Relaxed surfaces of Pt2CuB (Cmcm)

Miller indices refer to the conventional cell with roughly a = 3.3 Å, b = 11.1 Å, c = 5.5 Å. A slab's termination, or an adsorbate's site, needn't be the most stable one. Unless it was free, the lattice is the bulk crystal's, which may come from another functional.

A (152) slab (14 B, 14 Cu and 28 Pt atoms), relaxed in r2SCAN:
56
Lattice="7.8466 0 0 2.4132 8.3859 0 0 0 24.1528" pbc="T T F"
Pt 3.621 3.007 7.339
Pt 4.825 7.566 7.28
Cu 9.022 4.168 7.585
Cu 10.23 8.368 7.565
B 3.485 0.937 7.654
B 5.652 3.343 7.777
Pt 6.543 5.253 7.994
Pt 5.582 1.236 8.06
Pt 1.634 1.647 8.612
Pt 2.856 5.95 8.625
Cu 8.36 7.059 8.732
Cu 7.275 2.946 9
B 2.643 3.799 9.029
B 4.968 6.403 8.97
Pt 4.743 4.126 9.624
Pt 6.169 8.199 9.552
Pt 7.483 0.496 10.104
Pt 8.723 4.783 10.151
B 1.959 6.708 10.509
B 1.777 0.829 10.555
Cu 5.178 1.73 10.606
Cu 6.419 5.843 10.634
Pt 2.773 2.798 10.946
Pt 4.084 7.043 10.975
Pt 6.84 3.481 11.666
Pt 8.034 7.619 11.662
Cu 3.339 0.431 12.042
B 6.645 1.212 12.086
B 1.098 3.804 12.067
Cu 4.403 4.586 12.111
Pt 0.903 1.536 12.487
Pt 2.122 5.783 12.491
Pt 4.97 2.219 13.207
Pt 6.072 6.36 13.178
Cu 2.565 3.287 13.547
Cu 3.737 7.56 13.519
B 5.966 4.187 13.598
B 8.197 6.694 13.644
Pt 6.866 0.234 14.002
Pt 8.107 4.521 14.049
Pt 3 0.891 14.529
Pt 3.987 5.203 14.601
B 5.1 1.218 15.124
Cu 8.314 2.071 15.153
B 5.188 7 15.182
Cu 9.643 6.343 15.421
Pt 6.109 3.37 15.541
Pt 7.3 7.452 15.527
Pt 2.161 3.78 16.093
Pt 3.613 8.149 16.159
B 2.091 1.673 16.376
B 4.257 4.08 16.499
Cu 6.568 0.849 16.568
Cu 7.773 5.035 16.588
Pt 4.122 2.01 16.814
Pt 5.331 5.836 16.872

A (061) slab (14 B, 14 Cu and 28 Pt atoms), relaxed in r2SCAN:
56
Lattice="3.3826 0 0 -1.6913 17.3703 0 0 0 25.9002" pbc="T T F"
B 1.691 15.908 7.453
Cu 1.691 9.898 7.591
Pt 0 14.483 7.632
Pt 0 17.133 7.818
Pt 0 5.509 7.885
Cu 1.691 12.52 8.208
Pt 0 8.175 8.438
B 1.691 6.654 8.491
Pt 1.691 2.261 8.726
B 0 3.578 8.79
Pt 0 10.79 9.31
Cu 1.691 15.204 9.405
Cu 0 0.414 9.799
Pt 1.691 4.706 9.879
Pt 0 13.333 10.222
B 1.691 11.828 10.335
B 0 8.866 10.431
Pt 1.691 7.36 10.61
Cu 0 2.855 10.792
Pt 0 15.957 11.157
Pt 1.691 9.958 11.483
Cu 0 5.633 11.628
Pt 1.691 1.185 11.866
B 1.691 17.086 11.996
B 0 14.106 12.251
Pt 1.691 12.573 12.376
Cu 0 8.195 12.548
Pt 1.691 3.818 12.611
Pt 1.691 15.184 13.289
Cu 0 10.806 13.352
Pt 1.691 6.428 13.524
B 0 4.896 13.649
B 1.691 1.915 13.904
Pt 0 0.446 14.034
Cu 0 13.368 14.272
Pt 1.691 9.043 14.417
Pt 0 3.045 14.744
Cu 0 16.146 15.108
Pt 1.691 11.641 15.29
B 0 10.135 15.469
B 1.691 7.173 15.565
Pt 0 5.668 15.678
Pt 1.691 14.295 16.021
Cu 1.691 1.217 16.101
Cu 1.691 3.797 16.496
Pt 0 8.212 16.59
B 0 15.423 17.11
Pt 1.691 16.741 17.174
B 1.691 12.348 17.409
Pt 0 10.826 17.462
Cu 1.691 6.481 17.692
Pt 0 13.493 18.015
Pt 0 1.868 18.082
Pt 0 4.519 18.269
Cu 1.691 9.103 18.31
B 1.691 3.093 18.447

A (150) slab (12 B, 12 Cu and 24 Pt atoms), relaxed in r2SCAN:
48
Lattice="5.5116 0 0 0 9.9923 0 0 0 23.9848" pbc="T T F"
Cu 1.378 0.956 7.318
Cu 4.134 1.004 7.276
Pt 2.797 8.759 7.391
Pt 5.47 8.759 7.391
B 1.378 7.31 7.488
B 4.134 4.633 7.575
Pt 0.007 3.149 7.963
Pt 2.749 3.149 7.963
Pt 0.022 5.935 8.394
Pt 2.734 5.935 8.394
B 1.378 4.315 9.195
B 4.134 2.373 9.44
Cu 4.134 7.999 9.432
Cu 1.378 8.213 9.489
Pt 2.758 0.652 9.573
Pt 5.51 0.652 9.573
Cu 1.378 5.743 10.827
Cu 4.134 5.71 10.792
Pt 2.758 3.38 10.866
Pt 5.509 3.38 10.866
B 1.378 1.653 10.973
B 4.134 9.564 10.996
Pt 2.765 7.898 11.65
Pt 5.503 7.898 11.65
Pt 0.009 0.635 12.334
Pt 2.747 0.635 12.334
B 4.134 6.88 13.012
B 1.378 8.962 12.989
Pt 0.002 5.153 13.119
Pt 2.753 5.153 13.119
Cu 1.378 2.823 13.193
Cu 4.134 2.79 13.158
Pt 0.002 7.881 14.412
Pt 2.754 7.881 14.412
Cu 4.134 0.32 14.496
B 1.378 6.161 14.545
Cu 1.378 0.534 14.553
B 4.134 4.218 14.79
Pt 2.777 2.599 15.591
Pt 5.49 2.599 15.591
Pt 2.763 5.385 16.022
Pt 5.504 5.385 16.022
B 1.378 3.901 16.41
B 4.134 1.223 16.497
Pt 0.041 9.766 16.594
Pt 2.715 9.766 16.594
Cu 1.378 7.529 16.709
Cu 4.134 7.578 16.667

A (041) slab (10 B, 10 Cu and 20 Pt atoms), relaxed in r2SCAN:
40
Lattice="3.3826 0 0 -1.6913 12.241 0 0 0 26.5209" pbc="T T F"
Pt 0.001 0.861 7.471
B 1.693 2.289 7.472
Cu 0 11.088 7.887
Pt 0.001 3.459 8.006
Pt 1.691 9.152 8.804
Cu 1.692 1.361 9.328
Pt 0 5.798 9.252
B 1.691 7.082 9.466
B 0 10.054 9.78
Pt 1.691 11.659 9.886
Cu 1.692 3.827 10.073
Pt 0 8.066 10.704
Pt 0.001 1.863 11.181
Cu 1.692 6.115 11.387
Pt 0.001 10.586 11.899
B 1.692 12.103 11.998
B 1.692 2.85 12.162
Pt 0 4.327 12.241
Cu 1.691 8.727 12.6
Pt 1.692 0.788 13.187
Pt 0 6.824 13.334
Cu 1.691 11.126 13.921
Pt 1.691 3.285 14.28
B -0.001 4.762 14.359
B 1.691 7.75 14.523
Pt -0.001 9.267 14.622
Cu 0 1.497 15.134
Pt 1.691 5.749 15.34
Pt 0 11.787 15.817
Cu -0.001 3.785 16.448
Pt 1.692 8.194 16.635
B 0 9.799 16.74
B 0 0.53 17.055
Cu 0 6.251 17.193
Pt 1.692 1.814 17.269
Pt 1.691 10.701 17.716
Pt 1.69 4.153 18.515
Cu 0 8.765 18.634
B -0.002 5.323 19.049
Pt 1.691 6.751 19.05

A (031) slab (14 B, 14 Cu and 28 Pt atoms), relaxed in r2SCAN:
56
Lattice="3.3826 0 0 0 19.6653 0 0 0 25.7033" pbc="T T F"
Pt 0 0.954 7.465
Cu 1.691 18.563 7.629
B 1.691 2.37 7.659
Pt 0 16.512 8.332
Pt 0 3.438 8.387
Pt 1.691 13.042 8.689
B 0 14.368 8.804
Cu 0 10.968 9.015
Cu 1.691 1.243 9.383
B 1.691 17.337 9.385
Pt 0 18.905 9.679
Pt 1.691 8.951 9.804
Pt 0 5.609 9.914
Pt 1.691 15.287 10.116
B 1.691 6.845 10.285
Cu 1.691 3.587 10.494
Cu 0 13.282 10.659
B 0 9.77 10.819
Pt 1.691 11.372 11.093
Pt 0 1.542 11.281
Pt 0 7.696 11.622
Pt 1.691 17.621 11.56
B 0 19.111 11.824
Cu 1.691 5.69 12.093
Cu 0 15.678 12.082
B 1.691 2.383 12.448
Pt 1.691 13.684 12.599
Pt 0 3.814 12.741
Pt 0 10.089 12.963
Pt 1.691 0.219 13.104
B 1.691 11.519 13.255
Cu 1.691 8.213 13.61
Cu 0 17.89 13.622
B 0 14.457 13.88
Pt 0 6.207 14.081
Pt 1.691 15.947 14.143
Pt 0 12.361 14.423
Pt 1.691 2.531 14.61
B 0 4.133 14.884
Cu 0 0.62 15.044
Cu 1.691 10.315 15.209
B 1.691 7.057 15.418
Pt 1.691 18.28 15.587
Pt 0 8.293 15.79
Pt 1.691 4.952 15.9
Pt 0 14.663 16.024
Cu 1.691 12.66 16.32
B 1.691 16.231 16.318
Cu 0 2.934 16.689
B 0 19.2 16.9
Pt 1.691 0.861 17.014
Pt 0 10.465 17.316
Pt 0 17.056 17.371
B 1.691 11.533 18.045
Cu 1.691 15.004 18.074
Pt 0 12.949 18.238
